Relaxed surfaces of Ba2AsS3I (Pnma)

Miller indices refer to the conventional cell with roughly a = 12.6 Å, b = 7.1 Å, c = 9.8 Å. A slab's termination, or an adsorbate's site, needn't be the most stable one. Unless it was free, the lattice is the bulk crystal's, which may come from another functional.

A (201) slab (8 As, 16 Ba, 8 I and 24 S atoms), relaxed in r2SCAN+rVV10:
56
Lattice="6.963 0 0 0 23.0403 0 0 0 26.3623" pbc="T T F"
S 5.222 2.319 7.979
Ba 5.222 20.03 8.14
S 1.741 19.371 8.397
Ba 1.741 2.039 8.651
I 5.222 16.737 8.918
S 0.051 22.39 8.896
S 3.43 22.39 8.896
As 5.222 4.315 8.983
As 1.741 21.166 9.738
I 1.741 10.103 10.195
Ba 1.741 16.726 10.248
Ba 5.222 11.302 10.269
I 5.222 7.725 10.365
S 3.522 4.001 10.465
S 6.923 4.001 10.465
S 0.025 13.884 10.634
S 3.456 13.884 10.634
Ba 5.222 1.045 10.915
Ba 1.741 6.621 11.144
As 5.222 19.539 11.495
As 1.741 13.408 11.98
I 1.741 1.015 12.074
S 3.541 18.385 12.438
S 6.903 18.385 12.438
Ba 5.222 15.624 12.605
S 5.222 21.377 12.759
Ba 5.222 5.115 13.023
S 5.222 10.646 13.198
S 1.741 15.342 13.164
Ba 1.741 20.873 13.339
S 1.741 4.611 13.604
Ba 1.741 10.364 13.757
S 0.06 7.602 13.925
S 3.422 7.602 13.925
I 5.222 1.932 14.288
As 5.222 12.579 14.383
As 1.741 6.449 14.868
Ba 5.222 19.366 15.218
Ba 1.741 1.903 15.447
S 3.507 12.104 15.728
S 6.938 12.104 15.728
S 0.04 21.987 15.898
S 3.441 21.987 15.898
I 1.741 18.262 15.997
Ba 5.222 9.262 16.115
Ba 1.741 14.685 16.093
I 5.222 15.884 16.167
As 5.222 4.822 16.625
I 1.741 9.251 17.445
As 1.741 21.672 17.379
S 3.533 3.598 17.467
S 6.912 3.598 17.467
Ba 5.222 0.908 17.711
S 5.222 6.616 17.965
Ba 1.741 5.957 18.222
S 1.741 0.628 18.383

A (101) slab (8 As, 16 Ba, 8 I and 24 S atoms), relaxed in r2SCAN+rVV10:
56
Lattice="6.963 0 0 0 15.7623 0 0 0 30.6439" pbc="T T F"
I 1.741 15.164 7.695
Ba 5.222 0.648 8.262
I 5.222 6.095 8.674
Ba 5.222 9.458 9.042
S 1.741 8.763 9.089
S 0.047 2.859 9.387
S 3.435 2.859 9.387
Ba 1.741 5.645 9.976
As 1.741 1.925 10.525
S 0.035 11.441 10.548
S 3.446 11.441 10.548
S 5.222 14.601 10.676
As 1.741 10.026 10.934
Ba 1.741 14.106 11.072
Ba 5.222 3.856 11.765
As 5.222 7.906 12.054
S 1.741 3.305 12.297
As 5.222 0.322 12.393
S 3.541 6.505 12.538
S 6.903 6.505 12.538
Ba 5.222 12.297 13.041
S 3.541 15.215 13.587
S 6.904 15.215 13.587
S 5.222 9.184 13.886
I 1.741 11.956 14.118
Ba 1.741 8.553 14.193
I 5.222 2.899 15.032
Ba 1.741 1.705 15.054
I 1.741 5.228 15.612
Ba 5.222 6.422 15.59
I 5.222 11.932 16.526
Ba 5.222 15.335 16.451
S 1.741 14.705 16.758
S 0.059 8.674 17.057
S 3.423 8.674 17.057
Ba 1.741 11.591 17.603
S 0.06 1.622 18.106
S 3.422 1.622 18.106
S 5.222 4.821 18.347
As 1.741 7.804 18.25
As 1.741 0.22 18.59
Ba 1.741 4.27 18.879
Ba 5.222 9.783 19.572
As 5.222 13.862 19.71
S 1.741 9.288 19.968
As 5.222 6.202 20.119
S 3.517 12.447 20.096
S 6.928 12.447 20.096
Ba 5.222 2.481 20.668
S 3.528 5.267 21.257
S 6.916 5.267 21.257
Ba 1.741 14.431 21.602
S 5.222 15.126 21.555
I 1.741 2.032 21.969
Ba 1.741 7.478 22.382
I 5.222 8.724 22.949

A (111) slab (8 As, 16 Ba, 8 I and 24 S atoms), relaxed in r2SCAN+rVV10:
56
Lattice="11.9423 0 0 4.0599 13.6498 0 0 0 25.1143" pbc="T T F"
I 5.941 8.06 7.722
Ba 4.31 10.955 8.202
S 13.171 11.663 8.213
S 3.214 3.155 8.346
S 7.369 12.055 8.47
I 11.531 0.777 8.674
Ba 9.607 3.711 8.787
As 12.576 9.581 8.886
S 6.507 4.306 8.954
Ba 10.313 12.86 9.089
S 12.376 5.265 9.204
As 5.093 2.596 9.353
Ba 3.692 5.989 9.57
S 9.113 6.508 9.918
S 14.401 9.068 10.12
Ba 8.009 9.431 10.358
As 6.768 12.989 10.444
S 11.168 10.257 10.535
Ba 1.453 2.65 10.947
As 11.107 6.072 10.863
I 8.072 1.277 11.073
S 5.319 11.39 11.12
Ba 14.107 12.073 11.437
S 4.56 3.221 11.473
S 8.524 12.434 11.722
S 10.538 4.065 11.767
Ba 7.331 4.696 12.101
I 5.525 7.612 12.13
I 2.12 5.621 12.984
Ba 12.256 8.537 13.013
S 9.05 9.167 13.348
S 11.064 0.799 13.393
S 3.086 10.012 13.641
Ba 5.481 1.16 13.677
S 2.327 1.843 13.994
I 11.516 11.956 14.041
Ba 6.192 10.583 14.167
As 8.481 7.161 14.252
S 8.419 2.976 14.579
As 0.878 0.244 14.671
Ba 11.579 3.802 14.756
S 5.187 4.165 14.995
S 10.475 6.724 15.197
Ba 3.953 7.244 15.544
As 14.495 10.637 15.761
S 7.211 7.968 15.911
Ba 9.275 0.373 16.025
As 7.012 3.652 16.229
S 13.081 8.926 16.16
Ba 9.981 9.522 16.328
I 8.057 12.456 16.44
S 12.219 1.178 16.644
S 4.431 10.078 16.769
S 6.417 1.569 16.901
Ba 3.335 2.277 16.912
I 1.704 5.173 17.393

A (011) slab (8 As, 16 Ba, 8 I and 24 S atoms), relaxed in r2SCAN+rVV10:
56
Lattice="11.9423 0 0 0 12.4224 0 0 0 27.8248" pbc="T T F"
S 1.429 2.993 7.923
S 7.4 3.218 7.923
Ba 4.412 2.032 8.252
Ba 10.383 4.18 8.252
I 0.03 6.995 8.932
I 6.001 11.638 8.932
As 0.795 1.267 9.304
As 6.766 4.944 9.304
S 11.26 2.431 10.575
S 5.289 3.78 10.575
S 2.544 1.242 10.709
S 8.515 4.969 10.709
Ba 8.072 1.615 10.761
Ba 2.1 4.596 10.761
S 3.161 7.464 11.513
Ba 9.628 8.042 11.456
S 6.44 8.785 11.501
S 0.468 9.849 11.501
Ba 3.656 10.591 11.456
S 9.133 11.169 11.513
As 5.11 7.408 12.645
As 11.081 11.225 12.645
I 5.534 0.696 13.065
I 11.505 5.515 13.065
S 9.076 2.687 13.565
S 3.105 3.524 13.565
Ba 0.263 1.988 13.653
Ba 6.235 4.223 13.653
Ba 1.411 8.199 14.172
Ba 7.382 10.434 14.172
S 4.54 8.898 14.26
S 10.512 9.736 14.26
I 8.083 6.907 14.759
I 2.111 11.726 14.759
As 8.507 1.197 15.18
As 2.535 5.014 15.18
S 10.455 1.253 16.312
S 7.177 2.573 16.324
S 1.206 3.638 16.324
S 4.484 4.958 16.312
Ba 3.989 1.831 16.369
Ba 9.96 4.38 16.369
S 11.073 7.453 17.116
Ba 5.545 7.826 17.064
Ba 11.516 10.807 17.064
S 5.102 11.18 17.116
S 2.357 8.642 17.25
S 8.328 9.991 17.25
As 0.879 7.479 18.52
As 6.85 11.155 18.52
I 1.644 0.784 18.893
I 7.615 5.427 18.893
Ba 9.205 8.243 19.573
Ba 3.233 10.391 19.573
S 0.245 9.204 19.901
S 6.216 9.43 19.901

A (100) slab (4 As, 8 Ba, 4 I and 12 S atoms), relaxed in r2SCAN+rVV10:
28
Lattice="6.963 0 0 0 9.7023 0 0 0 29.6613" pbc="T T F"
I 1.741 9.038 7.982
As 5.222 4.509 9.75
S 5.222 6.718 9.906
Ba 1.741 6.705 10.417
Ba 1.741 1.543 10.462
S 3.544 4.009 11.201
S 6.901 4.009 11.201
S 0.044 9.024 12.16
S 3.437 9.024 12.16
Ba 5.222 1.874 12.963
Ba 5.222 6.408 13.024
As 1.741 9.42 13.597
S 1.741 1.948 13.661
I 1.741 5.771 14.018
I 5.222 3.931 15.644
S 5.222 7.755 16
As 5.222 0.282 16.064
Ba 1.741 3.294 16.637
Ba 1.741 7.828 16.699
S 3.526 0.678 17.502
S 6.919 0.678 17.502
S 0.062 5.693 18.46
S 3.419 5.693 18.46
Ba 5.222 2.997 19.244
Ba 5.222 8.159 19.2
S 1.741 2.984 19.755
As 1.741 5.193 19.912
I 5.222 0.664 21.68

A (010) slab (8 As, 16 Ba, 8 I and 24 S atoms), relaxed in r2SCAN+rVV10:
56
Lattice="9.7023 0 0 0 12.4224 0 0 0 29.5811" pbc="T T F"
S 4.302 2.958 7.966
S 0.549 9.17 7.966
I 0.913 0.838 9.468
As 4.625 1.358 9.474
I 3.938 7.049 9.468
As 0.226 7.569 9.474
Ba 2.001 4.268 9.736
Ba 6.401 4.531 9.69
Ba 2.85 10.48 9.736
Ba 8.152 10.742 9.69
S 6.851 1.317 9.788
S 7.702 7.528 9.788
S 4.103 2.606 11.311
S 9.015 3.664 11.317
S 0.749 8.817 11.311
S 5.539 9.875 11.317
Ba 1.605 1.725 13.046
Ba 6.685 2.001 13.025
S 1.999 4.975 13.035
As 9.461 5.084 13.013
Ba 3.246 7.937 13.046
Ba 7.868 8.212 13.025
S 2.852 11.187 13.035
As 5.092 11.295 13.013
I 5.796 5.501 13.092
I 8.758 11.712 13.092
S 9 3.63 14.665
S 5.553 9.841 14.665
S 4.149 2.581 14.916
S 0.702 8.792 14.916
I 0.944 0.71 16.489
S 6.85 1.236 16.546
Ba 6.456 4.486 16.535
I 3.907 6.921 16.489
S 7.704 7.447 16.546
Ba 8.097 10.697 16.535
As 4.61 1.127 16.568
Ba 1.834 4.21 16.556
As 0.241 7.339 16.568
Ba 3.017 10.422 16.556
S 4.163 2.548 18.265
S 8.954 3.605 18.27
S 0.688 8.759 18.265
S 5.6 9.816 18.27
Ba 6.852 1.943 19.845
S 2 4.894 19.793
Ba 7.701 8.154 19.845
S 2.851 11.106 19.793
Ba 1.55 1.68 19.891
Ba 3.301 7.891 19.891
As 9.476 4.853 20.107
I 5.765 5.373 20.113
As 5.077 11.064 20.107
I 8.789 11.585 20.113
S 9.153 3.253 21.615
S 5.4 9.464 21.615
